Relaxed crystal structures

Ca2Ni7 (R-3m), relaxed in r2SCAN:
{"group": "R-3m", "cell": {"a": 4.934, "c": 35.653}, "sites": [["Ca", "6c", 0, 0, 0.0512], ["Ca", "6c", 0, 0, 0.1481], ["Ni", "3b", 0, 0, 0.5], ["Ni", "6c", 0, 0, 0.2783], ["Ni", "6c", 0, 0, 0.3878], ["Ni", "9e", 0.5, 0, 0], ["Ni", "18h", 0.4993, 0.5007, 0.1085]]}

Ca2Ni17 (R-3m), relaxed in r2SCAN:
{"group": "R-3m", "cell": {"a": 8.25, "c": 11.949}, "sites": [["Ca", "6c", 0, 0, 0.3427], ["Ni", "6c", 0, 0, 0.0976], ["Ni", "9d", 0.5, 0, 0.5], ["Ni", "18f", 0.2896, 0, 0], ["Ni", "18h", 0.5017, 0.4983, 0.1547]]}

CaNi6 (I4/mmm), relaxed in r2SCAN:
{"group": "I4/mmm", "cell": {"a": 6.099, "c": 4.738}, "sites": [["Ca", "2a", 0, 0, 0], ["Ni", "4d", 0, 0.5, 0.25], ["Ni", "8h", 0.3064, 0.3064, 0]]}

CaNi5 (P63mc), relaxed in r2SCAN:
{"group": "P6_3mc", "cell": {"a": 4.815, "c": 7.799}, "sites": [["Ca", "2b", "1/3", "2/3", 0.063], ["Ni", "2b", "1/3", "2/3", 0.4467], ["Ni", "2a", 0, 0, -0.0126], ["Ni", "6c", 0.8318, 0.1682, 0.2454]]}
